Relaxed structures: P-3m1 SrZn2P2(0001) on R-3c Al2O3(0001)

4 cells of SrZn2P2(0001) on 3 of Al2O3(0001), with [2-1-10] along [10-10]; the film is strained by +1.1% and +1.1% in the plane and −0.5% along its normal. The learned potential PET-MAD placed the film on the substrate, for up to three pairs of terminations. DFT then relaxed up to 6 Å on each side of the interface, with the rest of the substrate held and the rest of the film rigid, and the same atoms of each slab alone.

The interface (48 Al, 72 O, 32 P, 16 Sr and 32 Zn atoms), relaxed in r2SCAN+rVV10:
200
Lattice="0 8.2256 0 -7.1236 -4.1128 0 0 0 57.6" pbc="T T F"
Al -2.374 -1.37 6.987
Al -4.748 2.742 6.987
Al 0.001 2.742 6.987
O -6.32 -2.845 7.18
O -4.053 -1.332 7.179
O -6.249 0.062 7.18
O -1.5 0.062 7.18
O -3.945 1.268 7.18
O -6.427 2.781 7.179
O -1.678 2.781 7.179
O -3.874 4.175 7.18
O -1.571 5.381 7.18
Al -2.374 1.37 8.062
Al -4.749 5.483 8.062
Al 0 5.483 8.062
Al -4.749 0 8.326
Al 0 0 8.326
Al -2.374 4.112 8.326
O -5.489 -1.463 9.326
O -3.112 0.089 9.327
O -5.646 1.371 9.328
O -0.896 1.371 9.328
O -3.115 2.649 9.326
O -5.486 4.202 9.327
O -0.737 4.202 9.327
O -3.271 5.484 9.328
O -0.74 6.762 9.326
Al -4.749 2.741 10.201
Al 0 2.741 10.201
Al -2.374 6.854 10.201
Al -4.749 -2.742 10.658
Al -2.375 1.371 10.658
Al 0 5.484 10.658
O -6.396 -2.631 11.504
O -3.829 -1.371 11.504
O -6.396 -0.111 11.504
O -1.647 -0.111 11.504
O -4.022 1.482 11.504
O -6.203 2.742 11.504
O -1.454 2.742 11.504
O -4.022 4.001 11.504
O -1.647 5.595 11.504
Al -4.749 0 12.342
Al 0 0 12.342
Al -2.374 4.113 12.342
Al -2.374 -1.371 12.825
Al -4.749 2.742 12.825
Al 0 2.742 12.825
O -5.476 -1.259 13.663
O -3.295 0 13.663
O -5.476 1.26 13.663
O -0.727 1.259 13.663
O -3.102 2.853 13.663
O -5.669 4.113 13.663
O -0.92 4.113 13.663
O -3.102 5.372 13.663
O -0.727 6.966 13.663
Al -4.749 -2.742 14.501
Al -2.374 1.371 14.501
Al 0 5.484 14.501
Al -4.749 0 14.983
Al 0 0 14.983
Al -2.374 4.113 14.983
O -6.203 -2.742 15.821
O -4.022 -1.482 15.821
O -6.396 0.111 15.821
O -1.647 0.111 15.821
O -3.829 1.371 15.821
O -6.396 2.63 15.821
O -1.647 2.631 15.821
O -4.022 4.224 15.821
O -1.454 5.484 15.821
Al -2.374 -1.371 16.659
Al -4.749 2.742 16.659
Al 0 2.742 16.659
Al -4.749 -2.742 17.142
Al -2.374 1.371 17.142
Al 0 5.484 17.142
O -5.669 -1.371 17.98
O -3.102 -0.111 17.98
O -5.476 1.482 17.98
O -0.727 1.482 17.98
O -3.295 2.742 17.98
O -5.476 4.001 17.98
O -0.727 4.001 17.98
O -3.102 5.595 17.98
O -0.92 6.855 17.98
Al -4.749 0 18.843
Al 0 0 18.788
Al -2.375 4.113 18.815
Al -4.745 2.743 19.304
Al -0.003 2.745 19.304
Al -2.376 6.851 19.304
O -6.374 -2.832 20.101
O -1.485 0.011 20.1
O -6.39 2.823 20.1
O -1.655 2.846 20.14
O -3.832 4.123 20.14
O -1.638 5.37 20.14
O -4.027 -1.263 20.208
O -6.205 0.007 20.207
O -4.015 1.257 20.207
Al -2.361 1.367 21.083
Al -4.76 5.475 21.082
Al -0.003 5.498 21.082
Al -0.001 0.001 21.339
Al -2.375 4.113 21.408
Al -4.75 0.001 21.511
O -0.9 1.29 22.177
O -5.557 4.248 22.177
O -0.667 6.802 22.177
O -3.086 2.683 22.322
O -0.781 4.213 22.322
O -3.259 5.445 22.323
O -5.559 -1.416 22.427
O -3.119 0.008 22.428
O -5.572 1.41 22.424
Al -0.181 2.67 22.876
Al -4.722 2.934 22.875
Al -2.222 6.736 22.875
Zn -4.91 -2.144 24.213
Zn -2.813 0.93 24.22
Zn -6.527 1.22 24.213
Zn -2.372 4.112 24.865
P -1.046 2.186 25.124
P -4.707 3.921 25.122
P -1.371 6.226 25.121
P -4.76 0.005 25.304
Sr -7.121 -4.107 27.003
Sr -3.599 -2.054 27.194
Sr -7.112 0.041 27.2
Sr -3.54 2.03 27.202
P -5.951 -2.056 29.083
P -2.356 -0.001 29.083
P -5.935 2.085 29.084
P -2.374 4.123 29.095
Zn -4.749 0.007 29.748
Zn -1.188 2.063 29.748
Zn -4.749 4.12 29.748
Zn -1.188 6.176 29.748
Zn -5.934 -2.049 31.59
Zn -2.372 0.008 31.59
Zn -5.934 2.064 31.59
Zn -2.372 4.121 31.59
P -4.746 0.008 32.25
P -1.185 2.064 32.25
P -4.746 4.12 32.25
P -1.185 6.177 32.25
Sr -7.122 -4.105 34.19
Sr -3.56 -2.048 34.19
Sr -7.122 0.008 34.19
Sr -3.56 2.064 34.19
P -5.936 -2.047 36.132
P -2.374 0.009 36.132
P -5.936 2.066 36.132
P -2.374 4.122 36.132
Zn -4.749 0.007 36.789
Zn -1.188 2.063 36.789
Zn -4.749 4.12 36.789
Zn -1.188 6.176 36.789
Zn -5.934 -2.049 38.631
Zn -2.372 0.008 38.631
Zn -5.934 2.064 38.631
Zn -2.372 4.121 38.631
P -4.746 0.008 39.29
P -1.185 2.064 39.29
P -4.746 4.12 39.29
P -1.185 6.177 39.29
Sr -7.122 -4.105 41.231
Sr -3.56 -2.048 41.231
Sr -7.122 0.008 41.231
Sr -3.56 2.064 41.231
P -5.936 -2.047 43.172
P -2.374 0.009 43.172
P -5.936 2.066 43.172
P -2.374 4.122 43.172
Zn -4.749 0.007 43.829
Zn -1.188 2.063 43.829
Zn -4.749 4.12 43.829
Zn -1.188 6.176 43.829
Zn -5.934 -2.049 45.671
Zn -2.372 0.008 45.671
Zn -5.934 2.064 45.671
Zn -2.372 4.121 45.671
P -4.747 0.007 46.327
P -1.185 2.064 46.327
P -4.747 4.12 46.327
P -1.185 6.176 46.327
Sr -7.122 -4.106 48.25
Sr -3.56 -2.049 48.25
Sr -7.122 0.007 48.25
Sr -3.56 2.064 48.25
P -5.936 -2.049 50.302
P -2.374 0.007 50.302
P -5.936 2.064 50.302
P -2.374 4.12 50.302
Zn -4.748 0.008 50.637
Zn -1.186 2.065 50.637
Zn -4.748 4.121 50.637
Zn -1.186 6.178 50.637

The strained slab of P-3m1 SrZn2P2(0001) alone (32 P, 16 Sr and 32 Zn atoms), relaxed in r2SCAN+rVV10:
80
Lattice="0 8.2256 0 -7.1236 -4.1128 0 0 0 40.32" pbc="T T F"
Zn -5.939 -2.047 7.232
Zn -2.377 0.009 7.232
Zn -5.939 2.065 7.232
Zn -2.377 4.122 7.232
P -4.752 0.008 7.567
P -1.19 2.064 7.567
P -4.752 4.121 7.567
P -1.19 6.177 7.567
Sr -3.564 -2.047 9.62
Sr -0.002 0.009 9.62
Sr -3.564 2.065 9.62
Sr -0.002 4.122 9.62
P -5.936 -2.048 11.544
P -2.374 0.009 11.544
P -5.936 2.065 11.544
P -2.374 4.121 11.544
Zn -4.748 0.008 12.198
Zn -1.186 2.065 12.198
Zn -4.748 4.121 12.198
Zn -1.186 6.177 12.198
Zn -5.932 -2.047 14.041
Zn -2.371 0.009 14.041
Zn -5.932 2.066 14.041
Zn -2.371 4.122 14.041
P -4.745 0.009 14.7
P -1.183 2.065 14.7
P -4.745 4.122 14.7
P -1.183 6.178 14.7
Sr -7.12 -4.104 16.641
Sr -3.559 -2.047 16.641
Sr -7.12 0.009 16.641
Sr -3.559 2.066 16.641
P -5.934 -2.046 18.582
P -2.372 0.011 18.582
P -5.934 2.067 18.582
P -2.372 4.123 18.582
Zn -4.748 0.008 19.239
Zn -1.186 2.065 19.239
Zn -4.748 4.121 19.239
Zn -1.186 6.177 19.239
Zn -5.932 -2.047 21.081
Zn -2.371 0.009 21.081
Zn -5.932 2.066 21.081
Zn -2.371 4.122 21.081
P -4.745 0.009 21.741
P -1.183 2.065 21.741
P -4.745 4.122 21.741
P -1.183 6.178 21.741
Sr -7.12 -4.104 23.681
Sr -3.559 -2.047 23.681
Sr -7.12 0.009 23.681
Sr -3.559 2.066 23.681
P -5.934 -2.046 25.623
P -2.372 0.011 25.623
P -5.934 2.067 25.623
P -2.372 4.123 25.623
Zn -4.748 0.008 26.28
Zn -1.186 2.065 26.28
Zn -4.748 4.121 26.28
Zn -1.186 6.177 26.28
Zn -5.932 -2.047 28.122
Zn -2.371 0.009 28.122
Zn -5.932 2.066 28.122
Zn -2.371 4.122 28.122
P -4.745 0.009 28.777
P -1.183 2.065 28.777
P -4.745 4.121 28.777
P -1.183 6.178 28.777
Sr -7.121 -4.104 30.701
Sr -3.559 -2.048 30.701
Sr -7.121 0.009 30.701
Sr -3.559 2.065 30.701
P -5.935 -2.048 32.752
P -2.373 0.009 32.752
P -5.935 2.065 32.752
P -2.373 4.121 32.752
Zn -4.746 0.01 33.088
Zn -1.185 2.066 33.088
Zn -4.746 4.122 33.088
Zn -1.185 6.179 33.088
